Relaxed surfaces of CdGa4Sb4S (Cm)

Miller indices refer to the conventional cell with roughly a = 14.1 Å, b = 4.2 Å, c = 10.4 Å, beta = 119.5°. A slab's termination, or an adsorbate's site, needn't be the most stable one. Unless it was free, the lattice is the bulk crystal's, which may come from another functional.

A (510) slab (5 Cd, 20 Ga, 5 S and 20 Sb atoms), relaxed in r2SCAN+rVV10 with the first 10 atoms held:
50
Lattice="10.3687 0 0 -3.4068 12.2757 0 0 0 23.1013" pbc="T T F"
Ga 3.312 2.58 11.429
Sb 2.551 0.078 11.51
Sb 5.906 2.556 11.469
Ga 6.877 4.979 11.526
Ga 10.304 0.024 11.603
Sb -0.863 4.959 11.56
Ga 0.012 7.416 11.557
Sb 5.974 9.875 11.551
S 2.364 7.35 11.673
Cd 3.22 9.817 11.651
Sb 6.135 2.36 6.82
Sb 2.675 7.31 6.762
Sb 6.229 9.66 6.943
Sb -0.658 4.728 6.985
S 2.373 0.01 7.474
Ga 0.27 7.092 7.616
Ga 3.68 9.553 7.642
Ga 7.16 4.597 7.674
Cd 3.596 2.297 7.829
Ga -3.265 11.918 7.838
Ga 6.784 1.425 9.225
Cd 3.186 6.255 9.344
Ga -0.076 11.151 9.271
Sb 2.527 11.195 9.309
Ga 0.01 3.775 9.361
Sb 5.977 6.176 9.373
Sb -0.862 8.651 9.379
Ga 6.859 8.651 9.361
Sb 9.431 1.324 9.479
S 2.373 3.732 9.565
Sb 2.515 3.811 13.606
Sb 5.923 6.251 13.62
Sb 9.401 1.326 13.731
Ga 3.305 6.334 13.653
Sb -0.902 8.644 13.717
Ga 6.828 8.71 13.731
Cd 6.636 1.25 13.829
S 2.368 11.05 13.785
Ga -0.026 11.137 13.79
Ga -0.103 3.811 13.855
Ga 3.523 9.633 15.216
Ga 3.62 2.176 15.325
Ga -3.183 12.016 15.366
Cd 6.997 4.543 15.499
Ga 0.123 6.988 15.455
S 5.749 2.354 15.974
Sb 2.642 7.326 16.036
Sb 6.005 9.793 16.045
Sb -0.683 12.151 16.161
Sb -0.726 4.686 16.279

A (010) slab (5 Cd, 20 Ga, 5 S and 20 Sb atoms), relaxed in r2SCAN+rVV10:
50
Lattice="10.3687 0 0 3.5551 12.216 0 0 0 22.8986" pbc="T T F"
Sb 2.638 0.051 6.765
Sb 9.45 2.657 6.783
Sb 2.835 7.423 6.844
Sb 9.765 9.862 6.836
S 5.873 4.681 7.169
Cd 10.36 0.149 7.606
Ga 7.037 2.745 7.644
Ga 10.693 7.546 7.604
Ga 7.242 10.051 7.559
Ga 3.683 5.101 7.704
Ga 3.36 0.895 9.16
Ga 10.27 3.496 9.173
Ga 3.382 8.552 9.212
Ga 10.472 10.804 9.212
Sb 5.986 1.083 9.323
Sb 2.56 3.413 9.306
Cd 6.742 5.889 9.321
Sb 9.511 5.979 9.299
Sb 6 8.539 9.286
S 12.83 10.735 9.322
Ga 6.771 2.423 11.449
Sb 9.376 2.441 11.449
S 5.825 4.603 11.449
Ga 3.449 4.699 11.449
Ga 10.426 7.169 11.449
Sb 2.689 7.259 11.449
Ga 6.97 9.685 11.449
Sb 9.611 9.665 11.449
Cd 13.654 11.974 11.449
Sb 6.055 12.104 11.449
Sb 5.986 1.083 13.576
Sb 2.56 3.413 13.592
Cd 6.742 5.889 13.578
Sb 9.511 5.979 13.6
Sb 6 8.539 13.612
S 12.83 10.735 13.577
Ga 3.36 0.895 13.739
Ga 10.27 3.496 13.726
Ga 3.382 8.552 13.686
Ga 10.472 10.804 13.687
Ga 3.683 5.101 15.195
Cd 10.36 0.149 15.292
Ga 7.037 2.745 15.254
Ga 10.693 7.546 15.295
Ga 7.242 10.051 15.339
S 5.873 4.681 15.729
Sb 2.638 0.051 16.133
Sb 9.45 2.657 16.115
Sb 2.835 7.423 16.055
Sb 9.765 9.862 16.062

A (30-2) slab (5 Cd, 20 Ga, 5 S and 20 Sb atoms), relaxed in r2SCAN+rVV10 with the first 10 atoms held:
50
Lattice="4.2593 0 0 0 30.0406 0 0 0 23.0111" pbc="T T F"
Ga 0 17.939 11.406
Sb 2.13 25.486 11.436
Cd 0 6.202 11.457
S 2.13 7.713 11.486
Sb 2.13 13.524 11.521
Sb 2.13 1.46 11.605
Ga 0 12.042 11.597
Sb 2.13 19.451 11.553
Ga 0 23.98 11.552
Ga 0 29.995 11.604
Sb 2.13 13.653 6.696
Sb 2.13 1.652 6.884
Sb 2.13 19.515 7.038
Sb 2.13 7.708 7.09
S 2.13 25.922 7.215
Ga 0 12.456 7.611
Ga 0 0.379 7.671
Ga 0 6.345 7.71
Cd 0 24.635 7.716
Ga 0 18.322 7.903
Cd 2.13 14.999 9.156
Ga 2.13 2.835 9.288
Sb 0 4.374 9.346
Ga 2.13 20.933 9.334
Ga 2.13 26.963 9.263
Ga 2.13 9 9.407
Sb 0 10.533 9.44
S 0 16.626 9.437
Sb 0 22.464 9.382
Sb 0 28.488 9.433
S 0 28.616 13.53
Ga 2.13 8.894 13.595
Sb 0 10.416 13.629
Sb 0 16.437 13.587
Sb 0 4.453 13.703
Ga 2.13 2.926 13.828
Ga 2.13 14.9 13.759
Ga 2.13 21.009 13.782
Sb 0 22.553 13.764
Cd 2.13 26.998 13.778
Ga 0 0.233 15.11
Cd 0 18.611 15.245
Ga 0 6.374 15.391
Ga 0 12.36 15.38
Ga 0 24.564 15.494
S 2.13 19.874 15.776
Sb 2.13 1.392 16.039
Sb 2.13 7.743 15.992
Sb 2.13 13.653 16.138
Sb 2.13 25.814 16.322

A (11-4) slab (5 Cd, 20 Ga, 5 S and 20 Sb atoms), relaxed in r2SCAN+rVV10 with the first 10 atoms held:
50
Lattice="7.3109 0 0 2.4836 17.3736 0 0 0 23.1175" pbc="T T F"
S 7.374 7.674 11.445
Cd 7.352 10.286 11.437
Ga 2.31 6.972 11.609
Sb 4.799 11.295 11.598
Sb 2.467 14.738 11.602
Ga 2.548 17.332 11.626
Sb 4.92 0.866 11.678
Ga 4.925 3.474 11.68
Sb 2.434 4.36 11.675
Ga 4.906 13.902 11.659
Sb 4.53 0.679 6.912
Sb 2.276 4.198 7.014
Sb 7.226 7.723 7.137
Sb 4.777 11.217 7.082
S 2.538 14.492 7.097
Cd 9.441 16.974 7.609
Ga 4.559 3.138 7.723
Ga 2.204 6.656 7.818
Ga 4.493 13.704 7.825
Ga 7.049 10.193 7.935
Cd 8.626 13.774 9.237
S 8.633 11.156 9.301
Ga 3.734 0.113 9.385
Ga 1.328 3.453 9.41
Ga 3.625 10.495 9.375
Sb 1.244 0.843 9.478
Sb 6.138 4.317 9.504
Ga 6.211 6.952 9.472
Sb 3.712 7.863 9.545
Sb 6.101 14.839 9.482
S 6.176 4.264 13.565
Sb 3.593 7.816 13.727
Sb 8.554 11.28 13.737
Sb 1.231 0.923 13.811
Cd 6.24 6.907 13.773
Sb 6.143 14.745 13.834
Ga 6.18 17.36 13.842
Ga 1.135 3.567 13.862
Ga 3.707 10.447 13.892
Ga 8.64 13.904 13.854
Cd 4.484 3.296 15.238
Ga 9.41 17.051 15.395
Ga 2.006 6.747 15.494
Ga 6.971 10.18 15.482
Ga 4.508 13.659 15.555
S 4.923 0.758 15.682
Sb 2.095 4.233 16.221
Sb 7.098 7.724 16.337
Sb 4.681 11.161 16.274
Sb 2.194 14.63 16.305

A (11-2) slab (4 Cd, 16 Ga, 4 S and 16 Sb atoms), relaxed in r2SCAN+rVV10 with the first 15 atoms held:
40
Lattice="7.3109 0 0 0.0022 11.2514 0 0 0 27.1558" pbc="T T F"
Sb 3.675 8.075 11.175
Ga 6.166 7.257 11.514
Sb 4.797 0.798 11.765
Cd 0.041 11.054 11.997
Sb 6.161 4.84 12.496
Ga 1.305 3.98 12.791
S 0.063 8.639 12.99
Ga 2.31 8.051 13.407
Sb 1.225 1.569 13.749
Ga 3.663 0.817 14.116
Sb 2.434 5.657 14.455
Ga 4.925 4.838 14.793
Sb 3.558 9.631 15.044
Cd 6.111 8.636 15.277
Sb 4.92 2.422 15.776
Sb 3.885 7.238 7.075
Sb 4.667 10.02 7.591
Ga 5.769 5.67 7.997
Sb 5.587 3.06 8.078
Ga 6.978 9.589 8.73
Cd 0.756 2.411 9.041
Sb 0.25 7.121 9.248
Ga 2.796 6.402 9.388
S 1.215 11.064 9.611
Ga 3.606 10.439 10.02
Sb 2.521 3.997 10.441
Ga 4.994 3.209 10.696
Ga 0.097 1.574 16.094
S 6.167 6.228 16.265
Ga 1.182 5.802 16.787
Sb 0.098 10.354 17.041
Ga 2.6 9.595 17.533
Sb 1.277 3.327 17.723
Ga 3.665 2.293 18.156
Cd 4.458 5.976 18.197
Sb 2.115 7.29 18.726
Ga 5.901 0.08 18.908
Ga 6.659 2.426 19.21
S 4.878 3.81 19.506
Sb 3.407 11.228 19.451

A (11-4) slab (10 Cd, 40 Ga, 10 S and 40 Sb atoms), relaxed in r2SCAN+rVV10 with the first 40 atoms held:
100
Lattice="14.6218 0 0 2.4836 17.3736 0 0 0 25.0063" pbc="T T F"
S 7.374 7.674 11.445
S 14.685 7.674 11.445
Cd 7.352 10.286 11.437
Cd 14.662 10.286 11.437
Ga 2.31 6.972 11.609
Ga 9.621 6.972 11.609
Sb 4.799 11.295 11.598
Sb 12.11 11.295 11.598
Sb 2.467 14.738 11.602
Sb 9.778 14.738 11.602
Ga 2.548 17.332 11.626
Ga 9.859 17.332 11.626
Sb 4.92 0.866 11.678
Sb 12.231 0.866 11.678
Ga 4.925 3.474 11.68
Ga 12.236 3.474 11.68
Sb 2.434 4.36 11.675
Sb 9.745 4.36 11.675
Ga 4.906 13.902 11.659
Ga 12.217 13.902 11.659
S 6.133 4.197 13.569
S 13.444 4.197 13.569
Cd 6.111 6.808 13.561
Cd 13.422 6.808 13.561
Ga 1.07 3.495 13.733
Ga 8.38 3.495 13.733
Sb 3.558 7.817 13.722
Sb 10.869 7.817 13.722
Sb 8.538 11.26 13.726
Sb 15.849 11.26 13.726
Ga 8.618 13.854 13.75
Ga 15.929 13.854 13.75
Sb 1.194 0.883 13.799
Sb 8.505 0.883 13.799
Ga 3.665 10.425 13.783
Ga 10.976 10.425 13.783
Sb 6.163 14.762 13.801
Sb 13.474 14.762 13.801
Ga 6.168 17.37 13.804
Ga 13.479 17.37 13.804
Sb 11.831 0.672 6.934
Sb 2.47 4.036 7.044
Sb 9.584 4.194 7.016
Sb 14.604 7.648 7.137
Sb 7.231 7.726 7.101
Sb 4.781 11.204 7.069
Sb 12.078 11.186 7.109
S 2.575 14.489 7.121
Sb 5.849 0.692 7.616
Cd 16.729 16.949 7.67
Ga 11.853 3.127 7.758
Ga 2.291 6.546 7.8
Ga 9.511 6.655 7.815
Ga 4.538 13.695 7.828
Ga 4.782 3.09 7.901
Ga 7.056 10.185 7.932
Ga 14.374 10.155 7.911
Ga 11.326 13.543 8.092
Cd 8.894 13.824 9.032
Cd 15.896 13.811 9.241
Ga 10.892 0.013 9.325
S 8.609 11.117 9.323
S 15.929 11.167 9.291
Sb 1.378 0.774 9.436
Sb 8.251 0.899 9.354
Ga 1.381 3.388 9.417
Ga 8.636 3.5 9.425
Ga 3.607 10.53 9.367
Ga 10.916 10.455 9.383
Sb 13.297 14.747 9.375
Ga 6.386 17.365 9.413
Sb 13.489 4.283 9.502
Ga 13.554 6.925 9.464
Ga 6.209 7.07 9.46
Sb 11.042 7.824 9.546
Sb 3.693 7.885 9.535
Sb 6.266 14.721 9.453
Sb 6.193 4.468 9.609
Cd 11.722 3.234 15.245
Cd 4.379 3.519 15.253
Ga 1.908 6.724 15.423
Ga 9.223 6.704 15.414
Ga 14.229 10.132 15.411
Ga 6.882 10.151 15.428
Ga 9.514 16.897 15.378
Ga 16.664 16.962 15.392
Ga 11.88 13.607 15.504
S 12.192 0.727 15.673
S 5.022 0.759 15.698
Ga 4.745 13.806 15.943
Sb 9.309 4.188 16.115
Sb 4.619 11.167 16.144
Sb 1.925 4.2 16.161
Sb 6.977 7.651 16.157
Sb 14.277 7.65 16.174
Sb 11.947 11.11 16.2
Sb 2.185 14.532 16.171
Sb 9.529 14.514 16.282
Cd 6.632 16.27 17.01
S 5.621 14.451 17.985

A (001) slab (2 Cd, 8 Ga, 2 S and 8 Sb atoms), relaxed in r2SCAN+rVV10 with the first 9 atoms held:
20
Lattice="4.2593 0 0 -2.1296 6.9939 0 0 0 31.1361" pbc="T T F"
Sb 0 5.143 11.54
Ga 2.13 4.5 12.902
Sb 2.13 1.896 13.36
Ga 0 1.118 14.665
S 2.13 5.762 14.891
Cd 0 5.091 16.245
Sb 0 2.423 16.908
Ga 2.13 1.886 18.319
Sb 0 6.331 18.707
Sb 2.13 3.954 7.435
Cd 2.13 6.574 7.832
Ga 0 4.003 9.053
Sb 0 1.463 9.746
Ga 2.13 0.715 11.044
Ga 2.13 5.739 20.11
Sb 2.13 3.157 20.629
Ga 0 2.658 22.079
Sb 0 0.004 22.512
Ga 0 5.74 23.301
S 0 3.711 24.092

A (11-4) slab (8 Cd, 32 Ga, 8 S and 32 Sb atoms), relaxed in r2SCAN+rVV10 with the first 30 atoms held:
80
Lattice="7.3109 0 0 2.4836 17.3736 0 0 0 29.4886" pbc="T T F"
Ga 2.31 6.972 11.609
Sb 4.799 11.295 11.598
Sb 2.467 14.738 11.602
Ga 2.548 17.332 11.626
Sb 4.92 0.866 11.678
Ga 4.925 3.474 11.68
Sb 2.434 4.36 11.675
Ga 4.906 13.902 11.659
S 6.133 4.197 13.569
Cd 6.111 6.808 13.561
Ga 1.07 3.495 13.733
Sb 3.558 7.817 13.722
Sb 8.538 11.26 13.726
Ga 8.618 13.854 13.75
Sb 1.194 0.883 13.799
Ga 3.665 10.425 13.783
Sb 6.163 14.762 13.801
Ga 6.168 17.37 13.804
S 4.892 0.719 15.693
Cd 4.87 3.331 15.685
Sb 2.318 4.34 15.845
Sb 7.297 7.783 15.85
Ga 7.14 0.018 15.857
Ga 2.424 6.948 15.906
Ga 7.378 10.377 15.873
Sb 4.922 11.285 15.925
Ga 4.928 13.893 15.927
Sb 2.437 14.779 15.923
S 6.135 14.616 17.816
Cd 6.113 17.227 17.809
Sb 4.515 0.649 6.918
Sb 2.279 4.192 7.008
Sb 7.238 7.73 7.085
Sb 4.77 11.204 7.088
S 2.54 14.483 7.087
Cd 9.438 16.968 7.606
Ga 4.553 3.111 7.717
Ga 2.197 6.651 7.812
Ga 4.49 13.693 7.828
Ga 7.05 10.185 7.931
Cd 8.644 13.773 9.238
S 8.619 11.144 9.318
Ga 3.723 0.093 9.398
Ga 1.339 3.45 9.408
Ga 6.2 6.924 9.395
Ga 3.614 10.49 9.38
Sb 1.238 0.837 9.475
Sb 6.137 4.294 9.489
Sb 3.71 7.857 9.544
Sb 6.106 14.82 9.485
S 7.358 7.623 11.371
Cd 7.351 10.236 11.455
Sb 1.041 0.816 18.041
Ga 1.157 3.439 18.029
Ga 6.129 6.874 18.007
Ga 8.393 13.913 17.987
Sb 6.004 4.267 18.067
Sb 3.672 7.801 18.07
Ga 3.703 10.431 18.078
Sb 8.491 11.286 18.094
S 4.931 11.198 19.966
Sb 4.809 0.817 20.148
Cd 5 13.859 20.142
Sb 2.34 14.741 20.125
Sb 2.379 4.294 20.216
Ga 2.455 6.911 20.233
Sb 7.296 7.852 20.182
Ga 4.864 3.435 20.315
Ga 7.2 10.494 20.275
Ga 9.758 17.37 20.339
Cd 3.228 10.227 21.63
Ga 5.674 6.6 21.773
Ga 8.063 13.663 21.887
Ga 5.71 17.101 21.895
Ga 0.756 3.207 21.955
S 3.672 7.686 22.073
Sb 8.155 11.154 22.636
Sb 0.948 0.719 22.714
Sb 5.768 4.2 22.736
Sb 5.838 14.635 22.726

A (30-2) slab (8 Cd, 32 Ga, 8 S and 32 Sb atoms), relaxed in r2SCAN+rVV10 with the first 28 atoms held:
80
Lattice="4.2593 0 0 0 30.0406 0 0 0 29.3357" pbc="T T F"
Sb 2.13 1.46 11.605
Ga 0 12.042 11.597
Sb 2.13 19.451 11.553
Ga 0 23.98 11.552
Ga 0 29.995 11.604
Ga 2.13 8.92 13.515
Sb 0 16.467 13.544
Sb 0 4.505 13.629
Cd 2.13 27.224 13.566
S 0 28.736 13.595
Ga 2.13 3.024 13.705
Sb 0 10.433 13.661
Ga 2.13 14.962 13.661
Ga 2.13 20.977 13.712
Sb 0 22.483 13.713
Ga 0 29.943 15.623
Sb 2.13 7.449 15.652
Cd 0 18.205 15.674
S 2.13 19.717 15.703
Sb 2.13 25.527 15.737
Sb 2.13 1.415 15.769
Ga 0 5.943 15.769
Ga 0 11.958 15.821
Sb 2.13 13.464 15.821
Ga 0 24.046 15.813
Ga 2.13 20.924 17.731
Cd 2.13 9.187 17.782
Sb 0 28.471 17.76
Sb 2.13 13.671 6.662
Sb 2.13 1.643 6.895
Sb 2.13 7.718 7.055
Sb 2.13 19.524 7.054
S 2.13 25.919 7.16
Ga 0 12.487 7.598
Ga 0 0.375 7.686
Ga 0 6.359 7.692
Cd 0 24.637 7.676
Ga 0 18.326 7.911
Cd 2.13 14.998 9.128
Ga 2.13 26.946 9.214
Ga 2.13 2.844 9.293
Sb 0 4.388 9.326
Ga 2.13 20.954 9.339
Ga 2.13 9.029 9.355
Sb 0 10.559 9.427
S 0 16.622 9.431
Sb 0 22.484 9.371
Sb 0 28.471 9.44
Cd 0 6.22 11.443
S 2.13 7.768 11.422
Ga 0 17.915 11.417
Sb 2.13 25.505 11.406
Sb 2.13 13.537 11.5
Ga 2.13 2.943 17.912
S 0 10.723 17.892
Ga 2.13 15.083 17.879
Sb 0 16.585 17.925
Sb 0 22.478 17.921
Ga 2.13 26.962 17.881
Sb 0 4.472 17.972
S 2.13 1.592 19.852
Sb 2.13 19.442 19.93
Sb 2.13 7.425 20.034
Ga 0 11.958 19.973
Sb 2.13 13.483 19.958
Ga 0 24.021 20.148
Sb 2.13 25.566 20.115
Cd 0 30.021 20.08
Ga 0 5.894 20.216
Ga 0 17.912 20.189
Ga 2.13 3.219 21.467
Cd 2.13 21.631 21.578
Ga 2.13 9.38 21.691
Ga 2.13 15.382 21.757
Ga 2.13 27.59 21.821
S 0 22.879 22.138
Sb 0 10.738 22.328
Sb 0 4.359 22.425
Sb 0 16.66 22.556
Sb 0 28.851 22.631

A (510) slab (8 Cd, 32 Ga, 8 S and 32 Sb atoms), relaxed in r2SCAN+rVV10 with the first 26 atoms held:
80
Lattice="10.3687 0 0 -3.4068 12.2757 0 0 0 29.4592" pbc="T T F"
Ga 10.304 0.024 11.603
S 2.364 7.35 11.673
Cd 3.22 9.817 11.651
Ga 3.312 6.274 13.548
Sb 2.551 3.772 13.629
Sb 5.906 6.251 13.589
Ga 6.877 8.674 13.645
Sb 9.38 1.294 13.67
Ga -0.065 3.719 13.723
Sb -0.863 8.654 13.679
Ga 0.012 11.111 13.676
Cd 6.627 1.236 13.771
S 2.364 11.044 13.792
Sb 2.551 7.467 15.749
Sb 5.906 9.945 15.708
Ga 3.312 9.969 15.667
Sb 2.544 0.073 15.798
Ga 10.284 0.092 15.764
Ga 3.419 2.53 15.795
Sb -0.988 4.988 15.789
Ga -0.065 7.413 15.842
S 5.771 2.463 15.911
Cd 6.627 4.931 15.89
Ga 6.718 1.388 17.786
Sb 9.313 1.364 17.827
Sb 2.551 11.161 17.868
Sb 2.687 7.288 6.74
Sb 6.121 2.357 6.776
Sb -0.661 4.723 6.941
Sb 6.238 9.655 6.885
S 2.387 0.001 7.44
Ga 0.281 7.079 7.594
Ga 3.694 9.534 7.612
Ga 7.161 4.58 7.65
Cd 3.597 2.297 7.828
Ga -3.252 11.907 7.796
Ga 6.811 1.387 9.154
Ga -0.069 11.141 9.238
Ga -0.003 3.767 9.317
Sb 5.98 6.178 9.345
Cd 3.186 6.256 9.333
Ga 6.879 8.645 9.296
Sb 2.536 11.169 9.285
Sb 9.451 1.303 9.448
Sb -0.843 8.634 9.365
S 2.365 3.738 9.561
Sb 5.922 2.529 11.387
Ga 3.319 2.596 11.416
Sb 2.568 0.068 11.476
Sb -0.862 4.932 11.525
Ga 6.865 4.982 11.494
Sb 6 9.842 11.488
Ga 0.002 7.401 11.561
Ga -0.091 3.813 17.906
Ga 3.409 6.201 17.93
Sb 2.547 3.727 17.996
Cd 6.641 8.563 17.97
Sb -0.964 8.654 17.98
Ga -0.082 11.115 17.988
S 5.77 6.112 18.095
Sb 5.942 2.601 19.988
Sb -1.039 5.041 20.028
Sb 2.418 0.125 20.109
Ga 6.711 5.128 20.082
Sb 2.511 7.439 20.083
S 5.802 9.837 20.126
Ga 3.414 9.925 20.126
Cd 10.011 0.069 20.194
Ga -0.13 7.498 20.167
Ga 3.33 2.585 20.282
Ga 6.93 8.444 21.592
Ga 7.049 0.957 21.696
Ga 0.224 10.805 21.726
Ga 3.544 5.792 21.833
Cd 0.049 3.325 21.894
S 9.168 1.137 22.376
Sb 6.05 6.147 22.451
Sb -0.965 8.606 22.459
Sb 2.733 10.927 22.498
Sb 2.693 3.496 22.683

A (010) slab (8 Cd, 32 Ga, 8 S and 32 Sb atoms), relaxed in r2SCAN+rVV10 with the first 20 atoms held:
80
Lattice="10.3687 0 0 3.5551 12.216 0 0 0 29.2875" pbc="T T F"
Ga 3.49 1.127 13.579
Sb 6.106 1.234 13.579
Sb 2.692 3.62 13.579
Ga 10.432 3.659 13.579
Cd 6.775 5.958 13.579
Sb 9.529 6.074 13.579
Sb 6.054 8.611 13.579
Ga 3.46 8.658 13.579
S 12.881 10.82 13.579
Ga 10.53 10.953 13.579
Ga 6.867 2.55 15.709
Sb 9.461 2.503 15.709
S 5.919 4.711 15.709
Ga 3.568 4.845 15.709
Ga 10.452 7.235 15.709
Sb 2.699 7.342 15.709
Sb 9.654 9.728 15.709
Ga 7.025 9.767 15.709
Cd 13.737 12.066 15.709
Sb 6.122 12.182 15.709
Sb 2.716 0.159 6.717
Sb 9.517 2.758 6.732
Sb 2.906 7.528 6.794
Sb 9.84 9.978 6.802
S 5.945 4.779 7.141
Ga 7.316 10.164 7.536
Cd 10.442 0.26 7.579
Ga 7.114 2.844 7.627
Ga 10.769 7.662 7.576
Ga 3.757 5.211 7.677
Ga 3.44 1.011 9.105
Ga 10.351 3.608 9.111
Ga 3.451 8.673 9.158
Ga 10.555 10.921 9.173
Sb 6.067 1.198 9.332
Sb 2.639 3.528 9.293
Cd 6.827 6.014 9.263
Sb 9.591 6.091 9.276
Sb 6.07 8.658 9.271
S 12.911 10.857 9.31
Sb 9.468 2.541 11.381
Ga 6.865 2.563 11.446
S 5.917 4.733 11.406
Ga 3.552 4.838 11.419
Sb 2.739 7.372 11.376
Ga 7.038 9.788 11.449
Sb 9.676 9.759 11.392
Sb 6.135 12.212 11.391
Ga 10.481 7.259 11.452
Cd 13.738 12.083 11.468
Ga 3.519 1.151 17.835
Ga 10.444 3.68 17.838
Cd 6.776 5.975 17.82
Ga 3.458 8.671 17.841
Sb 6.146 1.264 17.912
Sb 2.714 3.651 17.895
Sb 9.542 6.104 17.897
Sb 6.061 8.649 17.907
S 12.879 10.841 17.882
Ga 10.514 10.946 17.869
Sb 9.476 2.55 20.017
S 5.949 4.749 19.977
Sb 2.66 7.306 19.955
Sb 9.601 9.636 19.995
Cd 13.789 12.122 20.025
Sb 6.184 12.199 20.012
Ga 6.857 2.565 20.13
Ga 3.593 4.813 20.114
Ga 10.402 7.119 20.183
Ga 6.944 9.716 20.176
Ga 10.719 11.319 21.611
Ga 3.807 1.554 21.712
Cd 7.035 6.368 21.708
Ga 3.708 8.952 21.66
Ga 10.723 4.056 21.751
S 12.907 10.887 22.146
Sb 6.312 1.42 22.493
Sb 2.878 3.87 22.485
Sb 9.678 6.267 22.571
Sb 6.111 8.866 22.556
